Relaxed structures from a DFT study of an adlayer of SiH on Si-terminated NbSi2(10-12)

They can include metastable forms and reference structures, such as a clean host or a free molecule. Learned potentials proposed many of the starting structures, and made any amorphous part.

A slab (H18Nb27Si78), relaxed in rev-vdW-DF2 with the first 45 atoms held:
123
Lattice="14.3393 0 0 -4.658 10.7008 0 0 0 25" pbc="T T F"
Si 10.837 1.617 6
Si 6.56 2.243 6.037
Si -0.275 5.184 6
Si 9.787 5.81 6.037
Si 2.952 8.751 6
Si -1.325 9.377 6.037
Si 13.782 0.504 6.487
Si 2.67 4.071 6.487
Si 5.897 7.638 6.487
Nb 8.364 0.541 6.881
Si 4.105 1.081 6.863
Nb 11.592 4.108 6.881
Si 7.332 4.648 6.863
Nb 0.479 7.674 6.881
Si 10.559 8.215 6.863
Nb 0.284 2.986 7.313
Nb 3.511 6.553 7.313
Nb 6.738 10.12 7.313
Nb 1.702 0.082 7.744
Nb 4.929 3.648 7.744
Nb 8.156 7.215 7.744
Si 9.119 3.031 7.763
Si -1.993 6.598 7.763
Si 1.234 10.165 7.763
Si 12.238 1.901 8.138
Si 1.126 5.468 8.138
Si 4.353 9.035 8.138
Si 6.803 2.023 8.588
Si 2.526 2.649 8.626
Si 10.03 5.59 8.588
Si 5.753 6.216 8.626
Si -1.082 9.157 8.588
Si 8.981 9.783 8.626
Si 9.748 0.911 9.076
Si -1.364 4.478 9.076
Si 1.863 8.045 9.076
Nb 4.331 0.947 9.47
Si 0.071 1.487 9.451
Nb 7.558 4.514 9.47
Si 3.298 5.054 9.451
Nb 10.785 8.081 9.47
Si 6.525 8.621 9.451
Nb 10.589 3.393 9.901
Nb -0.523 6.96 9.901
Nb 2.704 10.526 9.901
Si 5.08 3.431 10.338
Si 8.317 7.002 10.337
Nb 4.102 7.63 10.304
Si -2.796 10.563 10.309
Nb 12.005 0.495 10.406
Nb 0.889 4.071 10.359
Si 8.238 2.273 10.714
Si 11.444 5.862 10.693
Si 0.341 9.392 10.727
Si 2.793 2.438 11.142
Si 9.219 9.551 11.115
Si 12.824 3.088 11.185
Si 6.011 6.008 11.184
Si 1.728 6.594 11.187
Si 4.949 10.213 11.192
Si 5.796 1.274 11.572
Si 8.975 4.854 11.601
Si -2.134 8.386 11.676
Nb 0.294 1.409 12.027
Nb 6.738 8.503 12.02
Si -0.745 5.51 12.082
Si 10.348 1.943 12.159
Nb 3.571 4.918 12.213
Si 2.514 9.039 12.231
Nb 3.349 0.195 12.394
Nb 6.575 3.751 12.439
Nb 9.763 7.381 12.529
Si 4.396 7.404 12.832
Nb 7.977 0.867 12.908
Nb 11.153 4.46 12.87
Si 1.054 3.816 12.982
Si 12.287 0.361 13.103
Nb 0.056 8.019 13.058
Si -3.721 9.936 13.153
Si 4.3 2.437 13.274
Si 7.423 6.255 13.386
Si 12.949 2.716 13.718
Si 8.77 3.39 13.805
Si -2.211 6.699 13.777
Si 2.264 6.753 13.818
Si 4.966 9.612 13.764
Si 1.008 10.519 13.803
Si 1.956 1.585 14.094
Si 8.219 8.953 14.067
Si 5.251 4.931 14.318
Si 6.315 2.115 14.532
Si 2.888 3.92 14.53
Si 9.559 5.644 14.492
Si -1.598 9.58 14.564
Si 10.68 8.304 14.879
Si -0.117 4.216 15.041
Si -0.408 6.542 15.246
Si 11.358 1.122 15.269
Si 8.925 0.926 15.414
Si 11.253 3.564 15.424
H 1.497 1.27 15.495
H 4.713 4.03 15.47
Si 6.309 6.658 15.453
H 7.881 8.902 15.527
Si 1.015 8.959 15.563
H 2.519 4.333 15.914
Si 4.987 8.514 15.908
H 6.378 2.307 16.021
H 9.649 5.907 15.972
Si 2.848 7.551 15.98
H -1.5 10.143 15.952
Si 9.059 3.122 16.206
H 0.46 3.517 16.238
H 10.199 8.429 16.288
H 12.156 0.528 16.402
H 3.715 10.616 16.403
H 12.256 4.067 16.45
H 6.954 6.036 16.664
H -0.74 6.889 16.673
H 0.288 9.286 16.831
H 8.19 3.92 17.145
H 2.547 6.7 17.189
H 5.485 9.145 17.178

A slab (H21Nb27Si81), relaxed in rev-vdW-DF2 with the first 45 atoms held:
129
Lattice="14.3393 0 0 -4.658 10.7008 0 0 0 25" pbc="T T F"
Si 10.837 1.617 6
Si 6.56 2.243 6.037
Si -0.275 5.184 6
Si 9.787 5.81 6.037
Si 2.952 8.751 6
Si -1.325 9.377 6.037
Si 13.782 0.504 6.487
Si 2.67 4.071 6.487
Si 5.897 7.638 6.487
Nb 8.364 0.541 6.881
Si 4.105 1.081 6.863
Nb 11.592 4.108 6.881
Si 7.332 4.648 6.863
Nb 0.479 7.674 6.881
Si 10.559 8.215 6.863
Nb 0.284 2.986 7.313
Nb 3.511 6.553 7.313
Nb 6.738 10.12 7.313
Nb 1.702 0.082 7.744
Nb 4.929 3.648 7.744
Nb 8.156 7.215 7.744
Si 9.119 3.031 7.763
Si -1.993 6.598 7.763
Si 1.234 10.165 7.763
Si 12.238 1.901 8.138
Si 1.126 5.468 8.138
Si 4.353 9.035 8.138
Si 6.803 2.023 8.588
Si 2.526 2.649 8.626
Si 10.03 5.59 8.588
Si 5.753 6.216 8.626
Si -1.082 9.157 8.588
Si 8.981 9.783 8.626
Si 9.748 0.911 9.076
Si -1.364 4.478 9.076
Si 1.863 8.045 9.076
Nb 4.331 0.947 9.47
Si 0.071 1.487 9.451
Nb 7.558 4.514 9.47
Si 3.298 5.054 9.451
Nb 10.785 8.081 9.47
Si 6.525 8.621 9.451
Nb 10.589 3.393 9.901
Nb -0.523 6.96 9.901
Nb 2.704 10.526 9.901
Si 5.088 3.424 10.318
Nb 0.886 4.056 10.289
Si 8.312 7.002 10.33
Nb 4.109 7.628 10.298
Si -2.768 10.585 10.334
Nb 11.992 0.501 10.37
Si 8.207 2.278 10.715
Si 11.459 5.837 10.712
Si 0.349 9.405 10.759
Si 6.011 5.994 11.144
Si 9.212 9.586 11.105
Si 2.697 2.348 11.166
Si 12.807 3.035 11.166
Si 4.93 10.199 11.166
Si 1.719 6.612 11.252
Si 5.759 1.257 11.644
Si 8.997 4.865 11.61
Si -2.073 8.436 11.631
Nb 0.29 1.432 12.018
Nb 6.76 8.51 12.005
Nb 3.612 4.98 12.144
Si 10.297 2.028 12.16
Si -0.626 5.412 12.164
Si 2.546 9.033 12.15
Nb 6.562 3.773 12.431
Nb 9.767 7.412 12.515
Nb 3.409 0.166 12.55
Si 1.142 3.767 12.82
Si 4.479 7.446 12.808
Nb 7.957 0.871 12.918
Si 11.771 0.231 13.04
Si 4.197 2.659 13.031
Nb 11.163 4.483 13.035
Nb 0.12 7.916 13.017
Si -3.595 9.904 13.08
Si 7.299 6.259 13.361
Si -1.005 3.075 13.697
Si -2.18 6.824 13.672
Si 8.778 3.409 13.838
Si 4.94 9.669 13.835
Si 1.162 10.289 13.919
Si 2.482 7.067 14.02
Si 8.258 8.91 14.065
Si 13.77 0.551 14.319
Si 5.133 4.837 14.388
Si 6.361 2.268 14.532
Si 2.421 4.683 14.513
Si 9.331 5.729 14.451
Si 4.205 1.251 14.861
Si 10.62 8.182 14.874
Si 0.503 6.169 14.958
Si -2.155 10.096 15.008
Si 10.926 0.729 15.27
Si 11.182 3.051 15.423
Si 8.587 0.888 15.485
H 4.784 3.917 15.546
Si 6.219 6.6 15.455
H 7.768 8.703 15.473
Si 11.861 5.435 15.584
Si -0.625 8.493 15.646
Si -0.513 4.211 15.715
H 13.896 0.804 15.783
H 2.546 3.864 15.755
H 9.276 5.991 15.928
H 1.721 0.195 16.016
H 6.61 2.655 15.976
Si 5.093 8.566 15.965
H 3.702 1.676 16.207
Si 8.982 3.042 16.242
Si 2.912 7.873 16.242
Si 1.31 9.595 16.231
H 10.094 8.323 16.273
H 11.734 0.212 16.425
H 0.818 6.63 16.374
H 12.228 2.802 16.517
H 3.444 10.56 16.472
H 6.917 6.022 16.659
H -1.304 7.623 16.677
H 11.251 5.843 16.889
H 0.136 3.849 17.023
H 5.729 9.209 17.163
H 8.332 3.914 17.281
H 2.807 6.887 17.372
H 1.291 10.56 17.386

A slab (H21Nb27Si81), relaxed in rev-vdW-DF2 with the first 45 atoms held:
129
Lattice="14.3393 0 0 -4.658 10.7008 0 0 0 25" pbc="T T F"
Si 10.837 1.617 6
Si 6.56 2.243 6.037
Si -0.275 5.184 6
Si 9.787 5.81 6.037
Si 2.952 8.751 6
Si -1.325 9.377 6.037
Si 13.782 0.504 6.487
Si 2.67 4.071 6.487
Si 5.897 7.638 6.487
Nb 8.364 0.541 6.881
Si 4.105 1.081 6.863
Nb 11.592 4.108 6.881
Si 7.332 4.648 6.863
Nb 0.479 7.674 6.881
Si 10.559 8.215 6.863
Nb 0.284 2.986 7.313
Nb 3.511 6.553 7.313
Nb 6.738 10.12 7.313
Nb 1.702 0.082 7.744
Nb 4.929 3.648 7.744
Nb 8.156 7.215 7.744
Si 9.119 3.031 7.763
Si -1.993 6.598 7.763
Si 1.234 10.165 7.763
Si 12.238 1.901 8.138
Si 1.126 5.468 8.138
Si 4.353 9.035 8.138
Si 6.803 2.023 8.588
Si 2.526 2.649 8.626
Si 10.03 5.59 8.588
Si 5.753 6.216 8.626
Si -1.082 9.157 8.588
Si 8.981 9.783 8.626
Si 9.748 0.911 9.076
Si -1.364 4.478 9.076
Si 1.863 8.045 9.076
Nb 4.331 0.947 9.47
Si 0.071 1.487 9.451
Nb 7.558 4.514 9.47
Si 3.298 5.054 9.451
Nb 10.785 8.081 9.47
Si 6.525 8.621 9.451
Nb 10.589 3.393 9.901
Nb -0.523 6.96 9.901
Nb 2.704 10.526 9.901
Si 5.115 3.434 10.331
Nb 0.9 4.042 10.294
Si 8.306 7.012 10.332
Nb 4.114 7.618 10.306
Si -2.754 10.581 10.348
Nb 11.98 0.512 10.418
Si 8.208 2.275 10.698
Si 11.433 5.851 10.7
Si 0.34 9.386 10.749
Si 2.779 2.387 11.145
Si 12.829 3.028 11.144
Si 9.21 9.609 11.113
Si 4.918 10.198 11.145
Si 6.022 5.985 11.155
Si 1.713 6.582 11.245
Si 5.733 1.232 11.639
Si 8.984 4.867 11.576
Si -2.094 8.402 11.69
Nb 6.726 8.529 12.021
Nb 0.39 1.448 12.069
Si -0.728 5.435 12.093
Si 2.529 8.994 12.095
Si 10.288 2.041 12.159
Nb 3.63 4.979 12.154
Nb 6.608 3.766 12.478
Nb 9.731 7.418 12.502
Nb 3.369 0.189 12.677
Si 1.003 3.902 12.843
Si 4.431 7.405 12.819
Nb 7.918 0.835 12.885
Nb 11.174 4.523 12.888
Nb 0.12 7.865 13.017
Si 4.264 2.679 13.096
Si 11.607 0.236 13.195
Si -3.66 9.821 13.158
Si 7.296 6.298 13.361
Si -1.185 2.986 13.69
Si -2.195 6.748 13.713
Si 8.922 3.276 13.829
Si 4.857 9.561 13.768
Si 1.176 10.168 13.888
Si 2.409 7.042 14.041
Si 1.953 1.962 14.055
Si 8.262 8.918 14.062
Si 13.699 0.566 14.315
Si 5.197 4.85 14.407
Si 9.347 5.659 14.376
Si 2.457 4.662 14.489
Si 6.504 2.292 14.622
Si 0.4 5.964 14.912
Si 10.664 8.033 14.925
Si 4.424 1.171 14.972
Si -2.141 9.94 15.057
Si 8.612 0.59 15.289
Si 10.924 0.943 15.445
H 1.477 1.979 15.474
H 4.81 3.925 15.55
Si 6.253 6.637 15.467
H 7.839 8.74 15.498
Si -0.607 8.323 15.645
Si -0.668 4.019 15.732
Si 11.525 4.812 15.695
H 13.883 0.708 15.788
Si 10.05 3.03 15.937
H 2.658 4.142 15.874
H 9.177 5.795 15.866
H 6.906 2.731 16.013
Si 5.053 8.563 15.976
H -2.819 10.677 16.176
H 3.77 1.517 16.278
H 0.768 6.496 16.301
Si 2.885 7.823 16.251
H 10.096 8.135 16.308
Si 1.259 9.525 16.258
H 7.916 0.213 16.567
H 11.692 0.312 16.565
H 11.321 5.866 16.745
H 6.95 6.098 16.69
H -1.322 7.503 16.686
H 0.078 3.588 16.972
H 9.315 2.706 17.225
H 5.666 9.235 17.169
H 2.767 6.861 17.4
H 1.239 10.428 17.465

A slab (H21Nb27Si81), relaxed in rev-vdW-DF2 with the first 45 atoms held:
129
Lattice="14.3393 0 0 -4.658 10.7008 0 0 0 25" pbc="T T F"
Si 10.837 1.617 6
Si 6.56 2.243 6.037
Si -0.275 5.184 6
Si 9.787 5.81 6.037
Si 2.952 8.751 6
Si -1.325 9.377 6.037
Si 13.782 0.504 6.487
Si 2.67 4.071 6.487
Si 5.897 7.638 6.487
Nb 8.364 0.541 6.881
Si 4.105 1.081 6.863
Nb 11.592 4.108 6.881
Si 7.332 4.648 6.863
Nb 0.479 7.674 6.881
Si 10.559 8.215 6.863
Nb 0.284 2.986 7.313
Nb 3.511 6.553 7.313
Nb 6.738 10.12 7.313
Nb 1.702 0.082 7.744
Nb 4.929 3.648 7.744
Nb 8.156 7.215 7.744
Si 9.119 3.031 7.763
Si -1.993 6.598 7.763
Si 1.234 10.165 7.763
Si 12.238 1.901 8.138
Si 1.126 5.468 8.138
Si 4.353 9.035 8.138
Si 6.803 2.023 8.588
Si 2.526 2.649 8.626
Si 10.03 5.59 8.588
Si 5.753 6.216 8.626
Si -1.082 9.157 8.588
Si 8.981 9.783 8.626
Si 9.748 0.911 9.076
Si -1.364 4.478 9.076
Si 1.863 8.045 9.076
Nb 4.331 0.947 9.47
Si 0.071 1.487 9.451
Nb 7.558 4.514 9.47
Si 3.298 5.054 9.451
Nb 10.785 8.081 9.47
Si 6.525 8.621 9.451
Nb 10.589 3.393 9.901
Nb -0.523 6.96 9.901
Nb 2.704 10.526 9.901
Si 5.107 3.427 10.316
Nb 0.88 4.055 10.257
Si 8.305 7.006 10.341
Nb 4.099 7.618 10.304
Si -2.773 10.583 10.329
Nb 11.992 0.484 10.403
Si 8.225 2.277 10.716
Si 11.429 5.831 10.719
Si 0.35 9.403 10.721
Si 2.743 2.407 11.136
Si 6.012 5.996 11.141
Si 9.221 9.583 11.14
Si 4.921 10.168 11.146
Si 12.837 2.975 11.177
Si 1.717 6.59 11.161
Si 5.8 1.257 11.599
Si 9.021 4.868 11.621
Si -2.09 8.425 11.593
Nb 6.717 8.465 12.018
Nb 0.424 1.426 12.099
Si -0.738 5.471 12.083
Si 2.556 8.98 12.125
Si 10.312 2.034 12.183
Nb 3.493 4.942 12.282
Nb 6.583 3.778 12.42
Nb 9.784 7.382 12.521
Nb 3.397 0.205 12.573
Si 1.004 3.943 12.747
Si 4.432 7.385 12.841
Nb 7.96 0.857 12.932
Si 11.591 0.14 13.137
Si 4.316 2.679 13.055
Nb 11.223 4.445 13.082
Nb 0.112 7.979 13.056
Si -3.641 9.849 13.168
Si 7.375 6.223 13.384
Si -1.028 2.978 13.748
Si -2.135 6.844 13.733
Si 1.168 10.346 13.716
Si 8.795 3.415 13.855
Si 2.344 6.748 13.888
Si 4.842 9.612 13.858
Si 8.191 8.823 14.035
Si 13.627 0.539 14.305
Si 1.89 1.736 14.261
Si 5.213 4.935 14.326
Si 6.397 2.328 14.549
Si 9.427 5.706 14.502
Si 2.547 4.03 14.634
Si -1.59 9.302 14.576
Si 4.315 1.142 14.883
Si 10.61 8.188 14.873
Si 0.074 6.468 15.175
Si 10.78 0.68 15.405
Si 11.183 2.977 15.408
H 4.869 4.027 15.496
Si 0.179 4.109 15.477
Si -2.084 5.271 15.453
Si 6.314 6.638 15.478
H 7.884 8.699 15.506
Si 8.448 0.869 15.578
H 1.547 1.104 15.593
Si 1.118 8.967 15.576
H 13.746 0.617 15.789
H 6.547 2.782 15.98
H 9.518 5.994 15.978
Si 2.906 7.523 16.043
Si 5.006 8.487 15.966
H -1.601 9.685 16.029
H 2.929 4.297 16.068
H 3.887 1.304 16.307
Si 8.978 3.046 16.251
H 10.217 8.463 16.287
H 12.224 3.028 16.517
H 3.076 10.636 16.532
H 11.601 0.157 16.555
H 0.024 6.865 16.633
H 6.937 6.023 16.704
H 11.755 5.648 16.815
H 0.35 9.355 16.803
H 0.296 3.837 16.963
H 8.323 3.957 17.256
H 2.627 6.681 17.259
H 5.441 9.125 17.253

A slab (H21Nb27Si81), relaxed in rev-vdW-DF2 with the first 45 atoms held:
129
Lattice="14.3393 0 0 -4.658 10.7008 0 0 0 25" pbc="T T F"
Si 10.837 1.617 6
Si 6.56 2.243 6.037
Si -0.275 5.184 6
Si 9.787 5.81 6.037
Si 2.952 8.751 6
Si -1.325 9.377 6.037
Si 13.782 0.504 6.487
Si 2.67 4.071 6.487
Si 5.897 7.638 6.487
Nb 8.364 0.541 6.881
Si 4.105 1.081 6.863
Nb 11.592 4.108 6.881
Si 7.332 4.648 6.863
Nb 0.479 7.674 6.881
Si 10.559 8.215 6.863
Nb 0.284 2.986 7.313
Nb 3.511 6.553 7.313
Nb 6.738 10.12 7.313
Nb 1.702 0.082 7.744
Nb 4.929 3.648 7.744
Nb 8.156 7.215 7.744
Si 9.119 3.031 7.763
Si -1.993 6.598 7.763
Si 1.234 10.165 7.763
Si 12.238 1.901 8.138
Si 1.126 5.468 8.138
Si 4.353 9.035 8.138
Si 6.803 2.023 8.588
Si 2.526 2.649 8.626
Si 10.03 5.59 8.588
Si 5.753 6.216 8.626
Si -1.082 9.157 8.588
Si 8.981 9.783 8.626
Si 9.748 0.911 9.076
Si -1.364 4.478 9.076
Si 1.863 8.045 9.076
Nb 4.331 0.947 9.47
Si 0.071 1.487 9.451
Nb 7.558 4.514 9.47
Si 3.298 5.054 9.451
Nb 10.785 8.081 9.47
Si 6.525 8.621 9.451
Nb 10.589 3.393 9.901
Nb -0.523 6.96 9.901
Nb 2.704 10.526 9.901
Si 5.101 3.438 10.323
Nb 0.898 4.043 10.296
Si 8.303 7.017 10.329
Nb 4.106 7.624 10.308
Nb 11.985 0.496 10.388
Si -2.758 10.574 10.351
Si 8.202 2.272 10.71
Si 11.438 5.863 10.674
Si 0.339 9.386 10.757
Si 2.786 2.388 11.135
Si 12.828 2.998 11.118
Si 9.219 9.604 11.113
Si 6.017 6.014 11.17
Si 4.923 10.194 11.155
Si 1.712 6.611 11.251
Si 5.742 1.236 11.646
Si 8.972 4.88 11.584
Si -2.103 8.371 11.723
Nb 6.748 8.518 12.017
Nb 0.397 1.453 12.065
Si 10.296 1.993 12.146
Si -0.723 5.439 12.08
Si 2.54 9.019 12.121
Nb 3.611 5.007 12.165
Nb 6.57 3.78 12.438
Nb 9.746 7.412 12.486
Nb 3.366 0.177 12.652
Si 1.051 3.938 12.838
Si 4.456 7.481 12.838
Nb 7.933 0.876 12.927
Nb 11.166 4.458 12.855
Nb 0.118 7.876 13.035
Si 11.662 0.221 13.143
Si 4.258 2.698 13.099
Si -3.664 9.805 13.166
Si 7.392 6.247 13.389
Si -1.093 3.095 13.656
Si 8.828 3.387 13.781
Si -2.178 6.643 13.778
Si 4.931 9.709 13.835
Si 1.173 10.208 13.885
Si 1.977 1.978 14.045
Si 2.447 7.11 14.042
Si 8.3 8.916 14.052
Si 13.721 0.552 14.301
Si 5.2 4.918 14.375
Si 9.521 5.694 14.42
Si 2.416 4.745 14.533
Si 6.404 2.305 14.571
Si 4.344 1.161 14.951
Si 0.394 6.068 14.977
Si 10.721 7.986 14.954
Si -2.145 9.924 15.043
Si 11.119 3.41 15.203
Si 11.044 1.076 15.403
Si 8.688 1.01 15.494
H 1.484 1.971 15.457
H 4.798 4.007 15.52
Si 6.305 6.668 15.457
H 7.881 8.76 15.491
Si -0.608 4.066 15.73
Si -0.571 8.384 15.697
H 13.892 0.745 15.767
H 2.687 4.143 15.872
H 9.699 5.917 15.902
H 6.608 2.796 15.987
Si 5.151 8.632 15.956
H -2.841 10.671 16.146
Si 9.015 3.199 16.239
Si 2.963 7.928 16.235
Si 1.307 9.602 16.247
H 3.753 1.537 16.278
H 10.118 8.204 16.309
H 12.298 4.221 16.389
H 0.789 6.534 16.376
H 8.177 0.043 16.534
H 11.739 0.56 16.631
H 6.981 6.092 16.675
H -1.303 7.564 16.734
H 0.195 3.511 16.877
H 8.288 4.106 17.195
H 5.773 9.295 17.151
H 2.821 6.974 17.389
H 1.293 10.557 17.412

A slab (H22Nb27Si82), relaxed in rev-vdW-DF2 with the first 45 atoms held:
131
Lattice="14.3393 0 0 -4.658 10.7008 0 0 0 25" pbc="T T F"
Si 10.837 1.617 6
Si 6.56 2.243 6.037
Si -0.275 5.184 6
Si 9.787 5.81 6.037
Si 2.952 8.751 6
Si -1.325 9.377 6.037
Si 13.782 0.504 6.487
Si 2.67 4.071 6.487
Si 5.897 7.638 6.487
Nb 8.364 0.541 6.881
Si 4.105 1.081 6.863
Nb 11.592 4.108 6.881
Si 7.332 4.648 6.863
Nb 0.479 7.674 6.881
Si 10.559 8.215 6.863
Nb 0.284 2.986 7.313
Nb 3.511 6.553 7.313
Nb 6.738 10.12 7.313
Nb 1.702 0.082 7.744
Nb 4.929 3.648 7.744
Nb 8.156 7.215 7.744
Si 9.119 3.031 7.763
Si -1.993 6.598 7.763
Si 1.234 10.165 7.763
Si 12.238 1.901 8.138
Si 1.126 5.468 8.138
Si 4.353 9.035 8.138
Si 6.803 2.023 8.588
Si 2.526 2.649 8.626
Si 10.03 5.59 8.588
Si 5.753 6.216 8.626
Si -1.082 9.157 8.588
Si 8.981 9.783 8.626
Si 9.748 0.911 9.076
Si -1.364 4.478 9.076
Si 1.863 8.045 9.076
Nb 4.331 0.947 9.47
Si 0.071 1.487 9.451
Nb 7.558 4.514 9.47
Si 3.298 5.054 9.451
Nb 10.785 8.081 9.47
Si 6.525 8.621 9.451
Nb 10.589 3.393 9.901
Nb -0.523 6.96 9.901
Nb 2.704 10.526 9.901
Si 5.098 3.43 10.313
Nb 0.891 4.046 10.296
Si 8.31 7.009 10.335
Nb 4.109 7.619 10.302
Si -2.762 10.593 10.34
Nb 11.983 0.502 10.386
Si 8.191 2.271 10.717
Si 11.44 5.843 10.704
Si 0.359 9.392 10.739
Si 2.781 2.381 11.13
Si 6.019 5.999 11.134
Si 9.207 9.595 11.11
Si 12.819 3.004 11.155
Si 4.919 10.19 11.156
Si 1.72 6.601 11.256
Si 5.741 1.233 11.647
Si 8.99 4.862 11.608
Si -2.087 8.45 11.64
Nb 6.737 8.51 12.013
Nb 0.406 1.47 12.068
Nb 3.633 4.982 12.094
Si -0.712 5.445 12.11
Si 2.552 9.021 12.095
Si 10.28 2.026 12.162
Nb 6.557 3.78 12.426
Nb 9.761 7.406 12.528
Nb 3.352 0.17 12.668
Si 1.093 3.961 12.832
Si 4.451 7.43 12.82
Nb 7.919 0.856 12.934
Nb 11.153 4.475 13.036
Nb 0.112 7.901 13.009
Si 11.653 0.212 13.105
Si 4.245 2.675 13.09
Si -3.69 9.854 13.146
Si 7.29 6.265 13.373
Si -1.04 3.097 13.704
Si -2.188 6.808 13.665
Si 8.777 3.394 13.819
Si 4.912 9.677 13.844
Si 1.161 10.182 13.87
Si 1.998 2.009 14.057
Si 2.459 7.225 14.079
Si 8.235 8.905 14.053
Si 13.667 0.578 14.296
Si 5.131 4.912 14.343
Si 2.508 4.802 14.483
Si 9.313 5.707 14.45
Si 6.372 2.338 14.567
Si 0.532 6.135 14.919
Si 10.585 8.065 14.939
Si 4.361 1.126 14.96
Si -2.204 9.934 15.068
Si 10.815 0.734 15.358
Si 11.135 3.038 15.401
Si 8.489 0.922 15.53
H 1.477 2.009 15.463
H 4.801 3.965 15.488
Si 6.205 6.643 15.468
H 7.808 8.761 15.489
Si 11.834 5.438 15.599
Si -0.594 8.398 15.641
Si -0.52 4.242 15.727
H 13.816 0.748 15.77
H 2.662 4.175 15.829
H 9.241 5.94 15.93
H 6.582 2.86 15.972
Si 5.088 8.612 15.99
Si 8.948 3.074 16.246
H -2.867 10.684 16.189
H 3.745 1.523 16.27
H 0.825 6.664 16.326
Si 2.889 7.982 16.29
H 10.019 8.224 16.321
Si 1.225 9.648 16.287
H 11.655 0.273 16.515
H 12.178 2.868 16.509
H 3.237 10.682 16.544
H 6.864 6.037 16.681
H -1.29 7.548 16.681
H 11.19 5.767 16.913
H 0.127 3.872 17.035
H 5.748 9.22 17.193
H 8.308 3.964 17.276
H 2.768 6.977 17.402
H 1.118 10.563 17.48

A slab (H22Nb27Si82), relaxed in rev-vdW-DF2 with the first 45 atoms held:
131
Lattice="14.3393 0 0 -4.658 10.7008 0 0 0 25" pbc="T T F"
Si 10.837 1.617 6
Si 6.56 2.243 6.037
Si -0.275 5.184 6
Si 9.787 5.81 6.037
Si 2.952 8.751 6
Si -1.325 9.377 6.037
Si 13.782 0.504 6.487
Si 2.67 4.071 6.487
Si 5.897 7.638 6.487
Nb 8.364 0.541 6.881
Si 4.105 1.081 6.863
Nb 11.592 4.108 6.881
Si 7.332 4.648 6.863
Nb 0.479 7.674 6.881
Si 10.559 8.215 6.863
Nb 0.284 2.986 7.313
Nb 3.511 6.553 7.313
Nb 6.738 10.12 7.313
Nb 1.702 0.082 7.744
Nb 4.929 3.648 7.744
Nb 8.156 7.215 7.744
Si 9.119 3.031 7.763
Si -1.993 6.598 7.763
Si 1.234 10.165 7.763
Si 12.238 1.901 8.138
Si 1.126 5.468 8.138
Si 4.353 9.035 8.138
Si 6.803 2.023 8.588
Si 2.526 2.649 8.626
Si 10.03 5.59 8.588
Si 5.753 6.216 8.626
Si -1.082 9.157 8.588
Si 8.981 9.783 8.626
Si 9.748 0.911 9.076
Si -1.364 4.478 9.076
Si 1.863 8.045 9.076
Nb 4.331 0.947 9.47
Si 0.071 1.487 9.451
Nb 7.558 4.514 9.47
Si 3.298 5.054 9.451
Nb 10.785 8.081 9.47
Si 6.525 8.621 9.451
Nb 10.589 3.393 9.901
Nb -0.523 6.96 9.901
Nb 2.704 10.526 9.901
Si 5.097 3.43 10.314
Nb 0.891 4.046 10.295
Si 8.311 7.008 10.335
Nb 4.109 7.619 10.301
Si -2.762 10.593 10.34
Nb 11.984 0.502 10.386
Si 8.192 2.271 10.716
Si 11.44 5.842 10.704
Si 0.359 9.392 10.74
Si 2.781 2.381 11.13
Si 6.019 5.999 11.134
Si 9.208 9.594 11.109
Si 12.819 3.004 11.155
Si 4.92 10.19 11.155
Si 1.72 6.6 11.253
Si 5.742 1.233 11.646
Si 8.99 4.861 11.608
Si -2.086 8.448 11.64
Nb 6.739 8.51 12.012
Nb 0.406 1.469 12.068
Nb 3.632 4.984 12.099
Si -0.712 5.445 12.11
Si 2.552 9.02 12.097
Si 10.28 2.026 12.162
Nb 6.557 3.78 12.426
Nb 9.762 7.405 12.529
Nb 3.353 0.17 12.668
Si 1.09 3.958 12.83
Si 4.457 7.432 12.818
Nb 7.919 0.856 12.933
Nb 11.153 4.474 13.037
Nb 0.113 7.899 13.009
Si 11.655 0.211 13.101
Si 4.246 2.676 13.091
Si -3.688 9.854 13.145
Si 7.291 6.266 13.373
Si -1.042 3.094 13.705
Si -2.187 6.807 13.666
Si 8.777 3.392 13.819
Si 4.913 9.675 13.845
Si 1.161 10.183 13.869
Si 1.997 2.008 14.058
Si 2.462 7.205 14.066
Si 8.235 8.905 14.053
Si 13.669 0.576 14.296
Si 5.135 4.911 14.344
Si 2.505 4.785 14.485
Si 9.312 5.705 14.451
Si 6.372 2.336 14.566
Si 0.534 6.133 14.922
Si 10.585 8.065 14.939
Si 4.359 1.126 14.96
Si -2.202 9.933 15.068
Si 10.822 0.735 15.35
Si 11.133 3.039 15.403
Si 8.496 0.917 15.525
H 1.473 2.004 15.463
H 4.803 3.967 15.491
Si 6.211 6.641 15.47
H 7.808 8.761 15.488
Si 11.837 5.436 15.599
Si -0.591 8.398 15.64
Si -0.518 4.237 15.728
H 13.819 0.747 15.77
H 2.666 4.17 15.835
H 9.243 5.934 15.932
H 6.587 2.855 15.971
Si 5.091 8.608 15.99
Si 8.945 3.07 16.245
H -2.864 10.684 16.189
H 3.746 1.527 16.271
H 0.828 6.659 16.328
Si 2.894 7.967 16.277
H 10.017 8.225 16.321
Si 1.235 9.64 16.281
H 11.661 0.267 16.505
H 12.179 2.865 16.508
H 3.248 10.673 16.536
H 6.872 6.037 16.682
H -1.286 7.547 16.68
H 11.193 5.772 16.911
H 0.126 3.868 17.037
H 5.744 9.219 17.194
H 8.304 3.957 17.277
H 2.775 6.962 17.389
H 1.139 10.553 17.476
